Relaxed structures: Cmc21 Bi2SiO5(110) on Fd-3m Si(110)

1 cell of Bi2SiO5(110) on 2 of Si(110), with [001] along [001]; the film is strained by +2.3% and −4.5% in the plane and +1.5% along its normal. The learned potential PET-MAD placed the film on the substrate, for up to three pairs of terminations. DFT then relaxed up to 6 Å on each side of the interface, with the rest of the substrate held and the rest of the film rigid, and the same atoms of each slab alone.

The interface (16 Bi, 4 H, 40 O and 56 Si atoms), relaxed in r2SCAN+rVV10:
116
Lattice="0 5.431 0 -7.6806 0 0 0 0 57.6" pbc="T T F"
H -7.673 2.223 6.704
H -3.832 2.223 6.704
H -5.749 4.58 6.704
H -1.909 4.58 6.704
Si -5.753 0.02 7.919
Si -1.913 0.02 7.919
Si -7.672 1.355 7.92
Si -3.832 1.355 7.92
Si -7.675 2.723 9.82
Si -3.835 2.723 9.82
Si -5.754 4.077 9.818
Si -1.914 4.077 9.818
Si -5.758 0.004 11.733
Si -1.918 0.004 11.733
Si -7.677 1.359 11.732
Si -3.836 1.359 11.732
Si -3.84 2.716 13.647
Si 0 2.716 13.647
Si -5.76 4.073 13.647
Si -1.92 4.073 13.647
Si -5.76 0 15.567
Si -1.92 0 15.567
Si -3.84 1.358 15.567
Si 0 1.358 15.567
Si -3.84 2.716 17.487
Si 0 2.716 17.487
Si -5.76 4.073 17.487
Si -1.92 4.073 17.487
Si -5.76 0 19.407
Si -1.92 0 19.407
Si -3.84 1.358 19.407
Si 0 1.358 19.407
Si -3.84 2.716 21.327
Si 0 2.716 21.327
Si -5.76 4.073 21.327
Si -1.92 4.073 21.327
Si -5.76 0 23.247
Si -1.92 0 23.247
Si -3.84 1.358 23.247
Si 0 1.358 23.247
Si -3.877 2.729 25.138
Si -1.926 4.046 25.148
Si -7.679 2.705 25.181
Si -5.789 4.103 25.22
Si -3.85 1.327 27.001
Si -1.931 5.41 27.046
Si -0.051 1.378 27.125
Si -5.805 0.009 27.209
Si -3.808 2.74 28.833
Si -0.119 2.683 29.09
Si -5.811 3.898 29.053
Si -1.939 4.197 29.051
O -2.007 5.326 30.26
O -5.63 4.511 30.629
Bi -3.721 1.063 30.934
Bi -0.447 1.692 31.693
O -2.361 2.507 31.677
O -0.025 3.81 32.138
Si -6.139 4.09 32.135
O -5.477 2.633 32.626
O -5.685 5.359 33.053
Bi -2.788 3.855 33.692
Si -5.311 1.381 33.811
O -3.746 1.42 34.092
O -1.301 5.287 34.224
O -1.27 2.595 34.353
O -6.294 1.583 35.037
Bi -7.324 3.874 35.278
Bi -2.054 1.125 35.766
O -3.178 4.18 35.946
O -0.444 5.289 36.802
O -0.398 2.595 36.906
O -5.685 4.199 37.016
Si -4.108 4.122 37.251
Bi -6.542 1.119 37.583
O -3.815 2.686 38.035
O -3.739 5.4 38.267
Bi -1.049 3.81 38.731
Si -3.479 1.405 39.06
O -1.907 1.529 39.324
O -7.194 5.32 39.401
O -7.138 2.593 39.512
O -4.448 1.498 40.327
Bi -5.491 3.838 40.514
Bi -0.316 1.101 41.018
O -1.383 4.261 41.188
O -6.351 5.289 42.018
O -6.306 2.595 42.122
O -3.912 4.199 42.233
Si -2.335 4.122 42.468
Bi -4.769 1.119 42.8
O -2.042 2.686 43.252
O -1.966 5.4 43.484
Bi -6.957 3.81 43.947
Si -1.706 1.405 44.277
O -0.134 1.529 44.54
O -5.421 5.32 44.618
O -5.365 2.593 44.728
O -2.675 1.498 45.544
Bi -3.743 3.825 45.686
Bi -6.156 1.092 46.253
O -6.952 4.27 46.449
O -1.849 4.56 46.877
O -4.494 5.312 47.203
O -4.34 2.643 47.438
Si -0.436 4.208 47.54
Bi -2.819 0.905 47.909
O -0.437 2.706 48.198
O -0.211 0.001 48.66
Si -7.605 1.526 49.274
Bi -4.954 3.581 49.263
O -6.038 1.632 49.442
O -2.9 4.573 49.447
O -0.884 1.786 50.543
O -3.76 2.349 50.58
Bi -2.131 3.465 51.044

The strained slab of Cmc21 Bi2SiO5(110) alone (16 Bi, 40 O and 8 Si atoms), relaxed in r2SCAN+rVV10:
64
Lattice="0 5.431 0 -7.6806 0 0 0 0 33.6" pbc="T T F"
Bi -3.781 0.716 6.544
O -5.013 4.447 7.028
O -2.142 5.05 6.99
O -3.004 1.817 8.136
O -7.553 4.305 8.132
Bi -0.937 0.829 8.316
Si -5.983 4.203 8.293
O -5.696 2.685 8.923
O -5.471 5.397 9.352
Bi -3.093 3.573 9.651
Si -5.477 1.455 10.034
O -1.553 5.315 10.132
O -1.417 2.557 10.364
O -4.065 1.811 10.7
O -6.646 1.494 11.124
Bi -7.448 3.772 11.312
Bi -2.17 1.053 11.884
O -3.258 4.232 12.007
O -0.553 5.242 12.839
O -0.507 2.549 12.943
O -5.794 4.152 13.054
Si -4.218 4.076 13.289
Bi -6.652 1.073 13.621
O -3.924 2.639 14.073
O -3.849 5.353 14.305
Bi -1.159 3.763 14.769
Si -3.588 1.359 15.098
O -2.016 1.482 15.361
O -7.303 5.274 15.439
O -7.248 2.547 15.549
O -4.557 1.451 16.365
Bi -5.601 3.792 16.551
Bi -0.426 1.054 17.055
O -1.492 4.214 17.225
O -6.461 5.242 18.056
O -6.415 2.549 18.16
O -4.021 4.152 18.27
Si -2.445 4.076 18.505
Bi -4.879 1.073 18.837
O -2.151 2.639 19.289
O -2.076 5.353 19.521
Bi -7.066 3.763 19.985
Si -1.815 1.359 20.314
O -0.243 1.482 20.578
O -5.53 5.274 20.655
O -5.475 2.547 20.766
O -2.784 1.451 21.581
Bi -3.852 3.779 21.723
Bi -6.266 1.045 22.291
O -7.062 4.224 22.487
O -1.958 4.513 22.914
O -4.604 5.266 23.241
O -4.45 2.596 23.476
Si -0.546 4.162 23.578
Bi -2.928 0.858 23.947
O -0.546 2.659 24.236
O -0.321 5.385 24.698
Si -0.034 1.479 25.311
Bi -5.063 3.534 25.301
O -6.148 1.586 25.479
O -3.01 4.527 25.485
O -0.993 1.74 26.58
O -3.87 2.302 26.618
Bi -2.24 3.418 27.082
